Relaxed structures from a DFT study of gaseous VO2Cl; name: chlorodioxovanadium

They can include metastable forms and fragments. An ion may have rearranged or come apart. Learned potentials proposed many of the starting structures.

The neutral form of VO2Cl (1 Cl, 2 O and 1 V atoms, singlet), relaxed in ωB97X-D3(BJ):
4
pbc="F F F"
V 0.086 0.049 -0.229
O -1.008 -0.78 -0.975
O 1.397 -0.788 -0.077
Cl -0.474 1.519 1.281

The cation of VO2Cl (1 Cl, 2 O and 1 V atoms, charge +1, doublet), relaxed in ωB97X-D3(BJ):
4
pbc="F F F"
V 0.106 0.272 -0.381
O -0.955 -0.71 -0.89
O 1.368 -0.799 -0.071
Cl -0.518 1.237 1.342

The anion of VO2Cl (1 Cl, 2 O and 1 V atoms, charge -1, doublet), relaxed in ωB97X-D3(BJ):
4
pbc="F F F"
V 0.037 -0.108 -0.104
O -1.055 -0.674 -1.163
O 1.541 -0.717 -0.169
Cl -0.523 1.5 1.435
